Relaxed surfaces of Pt2InSn (P-6m2)

Miller indices refer to the conventional cell with roughly a = 4.1 Å, c = 5.4 Å. A slab's termination, or an adsorbate's site, needn't be the most stable one. Unless it was free, the lattice is the bulk crystal's, which may come from another functional.

A (10-10) slab (4 In, 8 Pt and 4 Sn atoms), relaxed in r2SCAN with the first 6 atoms held:
16
Lattice="4.1196 0 0 0 5.5185 0 0 0 27.4216" pbc="T T F"
Pt 0 1.385 11.927
Pt 0 4.133 11.927
In 2.06 0 13.116
Sn 0 2.759 14.305
Pt 2.06 1.385 15.495
Pt 2.06 4.133 15.495
Sn 0 2.759 7.363
Pt 2.06 1.356 8.387
Pt 2.06 4.163 8.387
In 0 0 9.564
Sn 2.06 2.759 10.721
In 0 0 16.666
Sn 2.06 2.759 17.885
Pt 0 1.404 19.005
Pt 0 4.114 19.005
In 2.06 0 19.988

A (21-30) slab (8 In, 16 Pt and 8 Sn atoms), relaxed in r2SCAN with the first 14 atoms held:
32
Lattice="5.5185 0 0 0 10.8996 0 0 0 24.6783" pbc="T T F"
Pt 1.385 4.671 10.316
Pt 4.133 4.671 10.316
In 0 2.336 10.766
Sn 2.759 0 11.215
Pt 1.385 8.564 11.665
Pt 4.133 8.564 11.665
In 0 6.228 12.114
Sn 2.759 3.893 12.564
Pt 1.385 1.557 13.013
Pt 4.133 1.557 13.013
In 0 10.121 13.463
Sn 2.759 7.785 13.912
Pt 1.385 5.45 14.362
Pt 4.133 5.45 14.362
Sn 2.759 10.075 7.322
Pt 1.374 7.839 7.725
Pt 4.144 7.839 7.725
In 0 5.565 8.152
Sn 2.759 3.073 8.56
Pt 1.364 0.794 9.002
Pt 4.155 0.794 9.002
In 0 9.381 9.439
Sn 2.759 7.017 9.843
In 0 3.138 14.766
Sn 2.759 0.86 15.316
Pt 1.418 9.409 15.668
Pt 4.101 9.409 15.668
In 0 7.152 15.924
Sn 2.759 4.702 16.639
Pt 1.376 2.452 16.952
Pt 4.142 2.452 16.952
In 0 0.179 17.233

A (11-20) slab (7 In, 14 Pt and 7 Sn atoms), relaxed in r2SCAN:
28
Lattice="5.5185 0 0 0 7.1354 0 0 0 26.6989" pbc="T T F"
Sn 2.759 2.335 7.18
Pt 1.376 0.062 7.282
Pt 4.142 0.062 7.282
In 0 4.899 7.291
Pt 1.387 3.568 9.209
Pt 4.131 3.568 9.209
Sn 2.759 5.97 9.205
In 0 1.203 9.289
Sn 2.759 2.346 11.261
In 0 4.716 11.308
Pt 1.385 7.092 11.306
Pt 4.133 7.092 11.306
In 0 1.157 13.349
Pt 1.395 3.514 13.349
Pt 4.123 3.514 13.349
Sn 2.759 5.886 13.349
Sn 2.759 2.346 15.437
In 0 4.716 15.391
Pt 1.385 7.092 15.393
Pt 4.133 7.092 15.393
In 0 1.203 17.41
Pt 1.387 3.568 17.49
Pt 4.131 3.568 17.49
Sn 2.759 5.97 17.494
Pt 1.376 0.062 19.417
Pt 4.142 0.062 19.417
In 0 4.899 19.408
Sn 2.759 2.335 19.519

A (20-21) slab (7 In, 14 Pt and 7 Sn atoms), relaxed in r2SCAN with the first 9 atoms held:
28
Lattice="4.1196 0 0 2.0598 11.5994 0 0 0 26.082" pbc="T T F"
Pt 2.06 5.472 11.417
In 4.12 3.788 12.122
Pt 2.06 8.086 12.262
Sn 2.06 0.797 12.405
Pt 2.06 10.723 13.114
In 4.12 9.039 13.82
Pt 4.12 1.738 13.96
Sn 2.06 6.048 14.103
Pt 4.12 4.374 14.812
Pt 4.12 3.901 7.42
Sn 2.06 8.175 7.51
Pt 4.12 6.542 8.061
In 2.06 4.843 8.761
Pt 4.12 9.215 8.921
Sn 4.12 1.836 8.971
Pt 2.06 0.219 9.725
In 2.06 10.158 10.44
Pt 2.06 2.812 10.602
Sn 4.12 7.147 10.699
In 2.06 2.709 15.507
Pt 4.12 6.966 15.714
Sn 2.06 11.34 15.824
Pt 4.12 9.705 16.464
In 2.06 8.09 17.002
Pt 2.06 0.659 17.347
Sn 4.12 4.969 17.517
Pt 2.06 3.419 18.119
In 4.12 1.76 18.656
